Relaxed crystal structures

V6GaBi (Pm-3), relaxed in r2SCAN:
{"group": "Pm-3", "cell": {"a": 4.972}, "sites": [["V", "6f", 0.2392, 0, 0.5], ["Ga", "1a", 0, 0, 0], ["Bi", "1b", 0.5, 0.5, 0.5]]}
